Relaxed structures: P4/mbm V3B2(100) on P63/mmc ScTe(10-11)

7 cells of V3B2(100) on 2 of ScTe(10-11), with [012] along [1-210]; the film is strained by +1.6% and −3.9% in the plane and +0.7% along its normal. The learned potential PET-MAD placed the film on the substrate, for up to three pairs of terminations. DFT then relaxed up to 6 Å on each side of the interface, with the rest of the substrate held and the rest of the film rigid, and the same atoms of each slab alone.

The strained slab of P4/mbm V3B2(100) alone (56 B and 84 V atoms), relaxed in r2SCAN+rVV10:
140
Lattice="-8.2443 0 0 -2.0611 -14.175 0 0 0 24" pbc="T T F"
B -8.287 -12.772 6.683
B -2.104 -10.747 6.683
B -4.165 -8.722 6.683
B -6.226 -6.697 6.683
B -8.287 -4.672 6.683
B -2.104 -2.647 6.683
B -4.165 -0.622 6.683
V -6.171 -12.707 6.981
V -8.232 -10.682 6.981
V -2.049 -8.657 6.981
V -4.11 -6.632 6.981
V -6.171 -4.607 6.981
V -8.232 -2.582 6.981
V -2.049 -0.557 6.981
V -1.974 -12.646 7.649
V -4.035 -10.621 7.649
V -6.096 -8.596 7.649
V -8.157 -6.571 7.649
V -1.974 -4.546 7.649
V -4.035 -2.521 7.649
V -6.096 -0.496 7.649
B -4.207 -12.81 8.095
B -6.268 -10.785 8.095
B -8.329 -8.76 8.095
B -2.146 -6.735 8.095
B -4.207 -4.71 8.095
B -6.268 -2.685 8.095
B -8.329 -0.66 8.095
V -7.834 -12.326 8.767
V -1.651 -10.302 8.767
V -3.712 -8.277 8.767
V -5.773 -6.252 8.767
V -7.834 -4.226 8.767
V -1.651 -2.201 8.767
V -3.712 -0.176 8.767
B -9.448 -13.913 9.325
B -3.265 -11.888 9.325
B -5.326 -9.863 9.325
B -7.387 -7.838 9.325
B -1.204 -5.813 9.325
B -3.265 -3.788 9.325
B -5.326 -1.763 9.325
V -3.407 -14.054 9.787
V -5.469 -12.029 9.787
V -7.53 -10.004 9.787
V -1.346 -7.979 9.787
V -3.408 -5.954 9.787
V -5.469 -3.929 9.787
V -7.53 -1.904 9.787
V -7.551 -14.077 10.555
V -9.612 -12.052 10.555
V -3.429 -10.027 10.555
V -5.49 -8.002 10.555
V -7.551 -5.977 10.555
V -1.368 -3.952 10.555
V -3.429 -1.927 10.555
B -5.321 -13.906 10.976
B -7.382 -11.881 10.976
B -9.443 -9.856 10.976
B -3.26 -7.831 10.976
B -5.321 -5.806 10.976
B -7.383 -3.781 10.976
B -1.199 -1.756 10.976
V -3.714 -12.327 11.599
V -5.774 -10.302 11.599
V -7.836 -8.277 11.599
V -1.652 -6.252 11.599
V -3.713 -4.227 11.599
V -5.774 -2.202 11.599
V -7.836 -0.177 11.599
B -8.295 -12.781 12.244
B -2.112 -10.756 12.244
B -4.173 -8.731 12.244
B -6.234 -6.706 12.244
B -8.295 -4.681 12.244
B -2.112 -2.656 12.244
B -4.173 -0.631 12.244
V -6.076 -12.622 12.633
V -8.137 -10.597 12.633
V -1.954 -8.572 12.633
V -4.015 -6.547 12.633
V -6.077 -4.522 12.633
V -8.137 -2.497 12.633
V -1.954 -0.472 12.633
V -1.954 -12.624 13.438
V -4.015 -10.599 13.438
V -6.076 -8.574 13.438
V -8.137 -6.549 13.438
V -1.954 -4.524 13.438
V -4.015 -2.499 13.438
V -6.076 -0.474 13.438
B -4.169 -12.78 13.836
B -6.23 -10.755 13.836
B -8.291 -8.73 13.836
B -2.108 -6.705 13.836
B -4.169 -4.68 13.836
B -6.23 -2.655 13.836
B -8.291 -0.63 13.836
V -7.846 -12.342 14.461
V -1.663 -10.317 14.461
V -3.724 -8.292 14.461
V -5.785 -6.267 14.461
V -7.846 -4.242 14.461
V -1.663 -2.217 14.461
V -3.724 -0.192 14.461
B -9.422 -13.887 15.137
B -3.239 -11.863 15.137
B -5.3 -9.838 15.137
B -7.361 -7.813 15.137
B -1.178 -5.787 15.137
B -3.239 -3.763 15.137
B -5.3 -1.738 15.137
V -3.386 -14.043 15.511
V -5.447 -12.018 15.511
V -7.508 -9.993 15.511
V -1.325 -7.968 15.511
V -3.386 -5.943 15.511
V -5.447 -3.918 15.511
V -7.508 -1.893 15.511
V -7.523 -14.045 16.297
V -9.584 -12.02 16.297
V -3.401 -9.995 16.297
V -5.462 -7.97 16.297
V -7.523 -5.945 16.297
V -1.34 -3.92 16.297
V -3.401 -1.895 16.297
B -5.339 -13.92 16.578
B -7.4 -11.895 16.578
B -9.461 -9.87 16.578
B -3.278 -7.845 16.578
B -5.339 -5.82 16.578
B -7.4 -3.795 16.578
B -1.216 -1.77 16.578
V -3.833 -12.486 17.268
V -5.894 -10.461 17.268
V -7.955 -8.436 17.268
V -1.772 -6.411 17.268
V -3.833 -4.386 17.268
V -5.894 -2.361 17.268
V -7.955 -0.336 17.268
